Relaxed structures from a DFT study of a free-standing (100) film of 5 cation layers cut from antipolar orthorhombic (Pbca) Hf0.5Zr0.5O2; indexed on a 10.0 × 5.2 × 5.1 Å cell, Hf and Zr in alternate planes, bare

They can include metastable forms, forms that only their symmetry keeps from distorting, and reference structures, such as a clean host or a free molecule. Many lattices were held, and may come from another functional. Learned potentials proposed many of the starting structures, and made any amorphous part.

A film (5 Hf, 20 O and 5 Zr atoms), relaxed in r2SCAN+rVV10:
30
Lattice="5.0634 0 0 0 5.2385 0 0 0 25.9" pbc="T T F"
O 2.081 3.254 6.982
O 4.731 0.436 7.218
Hf 0.94 1.995 7.949
Zr 3.387 4.501 8.022
O 4.274 2.636 8.686
O 1.941 0.545 8.884
O 1.793 3.219 9.66
O 4.267 4.731 9.928
Zr 3.69 2.756 10.68
Hf 1.161 4.949 10.662
O 2.458 1.18 11.582
O 5.039 1.354 11.556
O 2.456 3.906 12.037
O 5.019 3.807 12.084
Zr 3.765 0.136 12.944
Hf 1.235 2.36 12.978
O 0.611 0.599 13.907
O 3.147 1.937 13.882
O 0.607 3.231 14.731
O 3.108 4.543 14.712
Zr 3.749 2.802 15.656
Hf 1.226 4.96 15.672
O 5.047 1.238 16.498
O 2.506 1.272 16.494
O 2.444 3.777 17.102
O 4.992 3.986 17.108
Hf 1.138 2.25 17.876
Zr 3.678 0.313 17.976
O 2.012 0.799 18.918
O 4.554 1.804 18.912

A film (5 Hf, 20 O and 5 Zr atoms), relaxed in r2SCAN+rVV10:
30
Lattice="5.0634 0 0 0 5.2385 0 0 0 26" pbc="T T F"
O 2.088 3.25 7.014
O 4.737 0.433 7.251
Hf 0.946 1.992 7.981
Zr 3.393 4.498 8.054
O 4.281 2.634 8.718
O 1.947 0.543 8.917
O 1.801 3.217 9.692
O 4.274 4.728 9.961
Zr 3.698 2.754 10.712
Hf 1.168 4.945 10.694
O 2.466 1.176 11.615
O 5.048 1.352 11.588
O 5.026 3.804 12.117
O 2.464 3.901 12.068
Zr 3.771 0.133 12.976
Hf 1.242 2.355 13.009
O 0.616 0.596 13.942
O 3.152 1.932 13.918
O 3.105 4.542 14.738
O 0.603 3.222 14.76
Zr 3.753 2.798 15.693
Hf 1.222 4.951 15.707
O 4.966 1.228 16.533
O 2.423 1.269 16.522
O 2.512 3.883 17.137
O 5.06 3.861 17.162
Hf 1.266 2.249 17.916
Zr 3.8 0.297 18.018
O 0.353 0.835 18.986
O 2.875 1.757 18.967

A film (5 Hf, 20 O and 5 Zr atoms), relaxed in r2SCAN+rVV10:
30
Lattice="5.0634 0 0 0 5.2385 0 0 0 26" pbc="T T F"
O 4.469 4.818 7.018
O 1.928 2.446 7.087
Zr 3.198 0.962 7.719
Hf 0.656 3.618 8.101
O 1.75 0.129 8.753
O 4.375 2.149 8.787
O 4.505 4.545 9.757
O 1.793 3.178 9.894
Zr 3.735 2.874 10.697
Hf 1.215 5.039 10.78
O 2.523 1.234 11.623
O 5.05 1.395 11.615
O 5.058 3.904 12.138
O 2.526 3.998 12.137
Zr 3.808 0.224 13.043
Hf 1.276 2.438 13.007
O 3.174 2.017 13.947
O 0.667 0.684 13.968
O 0.646 3.309 14.769
O 3.16 4.622 14.807
Zr 3.792 2.87 15.723
Hf 1.268 5.026 15.733
O 0.027 1.306 16.558
O 2.546 1.342 16.56
O 2.484 3.842 17.173
O 5.035 4.049 17.165
Hf 1.181 2.314 17.942
Zr 3.718 0.376 18.036
O 2.054 0.861 18.982
O 4.593 1.868 18.972

A film (5 Hf, 20 O and 5 Zr atoms), relaxed in r2SCAN+rVV10:
30
Lattice="5.0634 0 0 0 5.2385 0 0 0 26.1" pbc="T T F"
O 2.304 1.111 7.005
O 4.878 3.808 7.174
Hf 1.133 2.383 7.964
Zr 3.6 5.067 8.037
O 4.669 1.406 8.798
O 2.221 3.79 8.981
O 2.152 1.218 9.555
O 4.653 4.093 9.817
Zr 3.581 2.412 10.486
Hf 1.188 4.996 10.741
O 5.058 1.41 11.595
O 2.465 3.655 11.697
O 2.474 1.008 11.971
O 0.103 4.041 12.347
Hf 1.298 2.476 13.109
Zr 3.909 0.188 13.175
O 3.167 2.134 14.046
O 0.58 0.828 14.141
O 3.063 4.666 14.837
O 0.615 3.399 14.886
Zr 3.778 2.92 15.809
Hf 1.242 5.094 15.863
O 0.008 1.385 16.689
O 2.536 1.404 16.668
O 2.471 3.916 17.26
O 5.013 4.132 17.286
Hf 1.164 2.395 18.054
Zr 3.706 0.457 18.159
O 2.034 0.938 19.092
O 4.581 1.951 19.095
